Relaxed surfaces of NbMo2O8 (Cm)

Miller indices refer to the conventional cell with roughly a = 20.5 Å, b = 3.8 Å, c = 3.9 Å, beta = 89.2°. A slab's termination, or an adsorbate's site, needn't be the most stable one. Unless it was free, the lattice is the bulk crystal's, which may come from another functional.

A (001) slab (6 Mo, 3 Nb and 24 O atoms, net moment 0.5 μB), relaxed in r2SCAN+rVV10 with the first 14 atoms held:
33
Lattice="3.7521 0 0 1.876 10.2103 0 0 0 26.6476" pbc="T T F"
O 3.752 3.974 11.31
O 1.876 10.208 11.35
O 1.876 6.477 11.418
Mo 3.752 0.032 13.073
Nb 3.752 3.816 13.116
O 1.876 0.058 13.338
O 3.752 2.008 13.269
O 1.876 4.456 13.337
O 3.752 6.219 13.306
O 1.876 8.321 13.343
Mo 1.876 6.54 13.615
O 3.752 4.034 15.229
O 3.752 0.058 15.269
O 1.876 6.537 15.338
O 3.752 3.835 7.309
O 1.876 10.104 7.278
Mo 1.876 10.143 8.933
Nb 3.752 3.699 9.001
O 1.876 8.126 9.23
O 3.752 1.845 9.257
O 1.876 4.438 9.283
O 3.752 6.123 9.291
O 3.752 10.109 9.28
Mo 1.876 6.406 9.72
Mo 3.752 0.133 16.964
Nb 3.752 3.96 16.981
O 3.752 2.154 17.337
O 1.876 0.216 17.421
O 3.752 6.132 17.373
O 1.876 8.483 17.388
O 1.876 4.45 17.503
Mo 1.876 6.651 17.752
O 1.876 6.643 19.416

A (001) slab (6 Mo, 3 Nb and 24 O atoms, net moment 0.5 μB), relaxed in r2SCAN+rVV10 with the first 20 atoms held:
33
Lattice="3.7521 0 0 1.876 10.2103 0 0 0 26.6476" pbc="T T F"
O 1.876 10.104 6.028
O 3.752 3.835 6.059
Mo 1.876 10.143 7.683
Nb 3.752 3.699 7.751
O 3.752 1.845 8.007
O 1.876 4.438 8.033
O 3.752 6.123 8.041
O 1.876 8.126 7.98
O 3.752 10.109 8.03
Mo 1.876 6.406 8.47
O 3.752 3.974 10.06
O 1.876 10.208 10.1
O 1.876 6.477 10.168
Mo 3.752 0.032 11.823
Nb 3.752 3.816 11.866
O 3.752 2.008 12.019
O 1.876 0.058 12.088
O 1.876 4.456 12.087
O 3.752 6.219 12.056
O 1.876 8.321 12.093
Mo 1.876 6.54 12.444
O 3.752 0.152 14.144
O 3.752 3.992 14.052
O 1.876 6.552 14.153
Mo 3.752 0.175 15.832
Nb 3.752 3.982 15.803
O 3.752 2.19 16.223
O 3.752 6.163 16.194
O 1.876 8.506 16.213
O 1.876 0.241 16.295
O 1.876 4.489 16.312
Mo 1.876 6.677 16.589
O 1.876 6.666 18.252

A (001) slab (6 Mo, 3 Nb and 24 O atoms, net moment 0.6 μB), relaxed in r2SCAN+rVV10 with the first 18 atoms held:
33
Lattice="3.7521 0 0 1.876 10.2103 0 0 0 26.6476" pbc="T T F"
O 1.876 6.643 5.982
Mo 1.876 6.651 7.646
O 1.876 4.45 7.895
O 1.876 0.216 7.977
O 3.752 6.132 8.025
O 1.876 8.483 8.01
O 3.752 2.154 8.061
Mo 3.752 0.133 8.434
Nb 3.752 3.96 8.417
O 3.752 0.058 10.128
O 1.876 6.537 10.06
O 3.752 4.034 10.168
Mo 1.876 6.54 11.782
O 1.876 0.058 12.059
O 3.752 2.008 12.129
O 1.876 4.456 12.061
O 3.752 6.219 12.092
O 1.876 8.321 12.054
Mo 3.752 0.027 12.422
Nb 3.752 3.816 12.4
O 1.876 6.529 14.042
O 1.876 10.141 14.108
O 3.752 3.957 14.157
Mo 1.876 6.419 15.738
O 3.752 1.856 16.209
O 1.876 4.44 16.19
O 3.752 6.119 16.168
O 3.752 10.119 16.199
O 1.876 8.132 16.267
Nb 3.752 3.707 16.502
Mo 1.876 10.146 16.558
O 3.752 3.819 18.194
O 1.876 10.126 18.213

A (001) slab with H added as an adsorbate (1 H, 12 Mo, 6 Nb and 48 O atoms, net moment 1.2 μB), relaxed in r2SCAN+rVV10 with the first 36 atoms held:
67
Lattice="7.5042 0 0 1.876 10.2103 0 0 0 26.6476" pbc="T T F"
O 1.876 6.643 5.982
O 5.628 6.643 5.982
Mo 1.876 6.651 7.646
Mo 5.628 6.651 7.646
O 1.876 4.45 7.895
O 5.628 4.45 7.895
O 1.876 0.216 7.977
O 5.628 0.216 7.977
O 3.752 6.132 8.025
O 7.504 6.132 8.025
O 1.876 8.483 8.01
O 5.628 8.483 8.01
O 3.752 2.154 8.061
O 7.504 2.154 8.061
Mo 3.752 0.133 8.434
Mo 7.504 0.133 8.434
Nb 3.752 3.96 8.417
Nb 7.504 3.96 8.417
O 3.752 0.058 10.128
O 7.504 0.058 10.128
O 1.876 6.537 10.06
O 5.628 6.537 10.06
O 3.752 4.034 10.168
O 7.504 4.034 10.168
Mo 1.876 6.54 11.782
Mo 5.628 6.54 11.782
O 1.876 0.058 12.059
O 5.628 0.058 12.059
O 3.752 2.008 12.129
O 7.504 2.008 12.129
O 1.876 4.456 12.061
O 5.628 4.456 12.061
O 3.752 6.219 12.092
O 7.504 6.219 12.092
O 1.876 8.321 12.054
O 5.628 8.321 12.054
Mo 7.504 0.017 12.415
Nb 3.747 3.806 12.351
Nb 7.509 3.812 12.384
Mo 5.627 10.205 12.414
O 5.632 6.578 14.012
O 7.57 3.952 14.15
O 1.867 6.48 14.055
O 1.873 10.141 14.104
O 5.621 10.131 14.106
O 3.703 3.933 14.166
Mo 5.624 6.417 15.698
Mo 1.867 6.428 15.754
O 5.601 4.381 15.914
O 3.67 1.895 16.111
O 7.486 10.165 16.15
O 7.529 1.878 16.173
Nb 3.74 3.681 16.247
O 3.748 6.136 16.163
O 7.494 6.067 16.189
O 3.735 10.093 16.169
O 1.897 4.398 16.34
O 5.646 8.149 16.301
O 1.833 8.153 16.263
Nb 7.457 3.711 16.428
Mo 5.609 10.07 16.513
Mo 9.359 10.143 16.52
O 4.207 3.808 18.051
O 7.098 3.84 18.107
O 9.351 10.143 18.178
O 5.619 10.186 18.168
H 5.066 3.842 18.506

A (001) slab with H added as an adsorbate (1 H, 12 Mo, 6 Nb and 48 O atoms, net moment 1.2 μB), relaxed in r2SCAN+rVV10 with the first 36 atoms held:
67
Lattice="7.5042 0 0 1.876 10.2103 0 0 0 26.6476" pbc="T T F"
O 1.876 6.643 5.982
O 5.628 6.643 5.982
Mo 1.876 6.651 7.646
Mo 5.628 6.651 7.646
O 1.876 4.45 7.895
O 5.628 4.45 7.895
O 1.876 0.216 7.977
O 5.628 0.216 7.977
O 3.752 6.132 8.025
O 7.504 6.132 8.025
O 1.876 8.483 8.01
O 5.628 8.483 8.01
O 3.752 2.154 8.061
O 7.504 2.154 8.061
Mo 3.752 0.133 8.434
Mo 7.504 0.133 8.434
Nb 3.752 3.96 8.417
Nb 7.504 3.96 8.417
O 3.752 0.058 10.128
O 7.504 0.058 10.128
O 1.876 6.537 10.06
O 5.628 6.537 10.06
O 3.752 4.034 10.168
O 7.504 4.034 10.168
Mo 1.876 6.54 11.782
Mo 5.628 6.54 11.782
O 1.876 0.058 12.059
O 5.628 0.058 12.059
O 3.752 2.008 12.129
O 7.504 2.008 12.129
O 1.876 4.456 12.061
O 5.628 4.456 12.061
O 3.752 6.219 12.092
O 7.504 6.219 12.092
O 1.876 8.321 12.054
O 5.628 8.321 12.054
Mo 7.504 0.018 12.413
Nb 3.752 3.807 12.354
Nb 7.504 3.814 12.384
Mo 5.628 10.208 12.414
O 1.873 6.515 14.035
O 5.631 6.54 14.045
O 7.5 3.967 14.146
O 1.876 10.138 14.102
O 5.627 10.133 14.109
O 3.757 3.931 14.164
Mo 1.872 6.44 15.731
Mo 5.63 6.413 15.734
O 3.743 1.911 16.105
O 1.9 4.391 16.136
O 5.602 4.401 16.135
O 7.507 1.871 16.155
O 3.739 6.119 16.182
O 7.516 6.088 16.199
O 3.756 10.123 16.154
O 7.496 10.137 16.151
Nb 3.744 3.69 16.265
O 5.637 8.149 16.33
O 1.863 8.163 16.25
Nb 7.506 3.705 16.447
Mo 1.874 10.15 16.51
Mo 5.627 10.071 16.507
O 3.761 3.766 18.131
O 3.751 0.023 18.161
O 7.5 3.815 18.151
O 1.874 10.152 18.17
H 3.804 3.273 18.954

A (001) slab (12 Mo, 6 Nb and 48 O atoms, net moment 1.2 μB), relaxed in r2SCAN+rVV10 with the first 36 atoms held:
66
Lattice="7.5042 0 0 1.876 10.2103 0 0 0 26.6476" pbc="T T F"
O 1.876 6.643 5.982
O 5.628 6.643 5.982
Mo 1.876 6.651 7.646
Mo 5.628 6.651 7.646
O 1.876 4.45 7.895
O 5.628 4.45 7.895
O 1.876 0.216 7.977
O 5.628 0.216 7.977
O 3.752 6.132 8.025
O 7.504 6.132 8.025
O 1.876 8.483 8.01
O 5.628 8.483 8.01
O 3.752 2.154 8.061
O 7.504 2.154 8.061
Mo 3.752 0.133 8.434
Mo 7.504 0.133 8.434
Nb 3.752 3.96 8.417
Nb 7.504 3.96 8.417
O 3.752 0.058 10.128
O 7.504 0.058 10.128
O 1.876 6.537 10.06
O 5.628 6.537 10.06
O 3.752 4.034 10.168
O 7.504 4.034 10.168
Mo 1.876 6.54 11.782
Mo 5.628 6.54 11.782
O 1.876 0.058 12.059
O 5.628 0.058 12.059
O 3.752 2.008 12.129
O 7.504 2.008 12.129
O 1.876 4.456 12.061
O 5.628 4.456 12.061
O 3.752 6.219 12.092
O 7.504 6.219 12.092
O 1.876 8.321 12.054
O 5.628 8.321 12.054
Mo 3.752 0.03 12.421
Mo 7.504 0.031 12.421
Nb 3.752 3.818 12.403
Nb 7.504 3.819 12.403
O 1.878 6.522 14.039
O 5.627 6.529 14.04
O 1.876 10.147 14.105
O 5.627 10.145 14.105
O 3.755 3.952 14.158
O 7.504 3.953 14.157
Mo 1.876 6.414 15.737
Mo 5.628 6.416 15.738
O 3.752 1.855 16.22
O 7.499 1.855 16.222
O 1.877 4.438 16.194
O 5.628 4.437 16.195
O 3.753 6.116 16.172
O 7.505 6.119 16.17
O 3.751 10.119 16.203
O 7.504 10.117 16.206
O 1.877 8.132 16.258
O 5.627 8.132 16.264
Nb 3.751 3.704 16.514
Nb 7.504 3.704 16.51
Mo 1.875 10.137 16.567
Mo 5.627 10.139 16.566
O 3.753 3.818 18.206
O 7.507 3.823 18.201
O 1.876 10.11 18.221
O 5.627 10.113 18.221
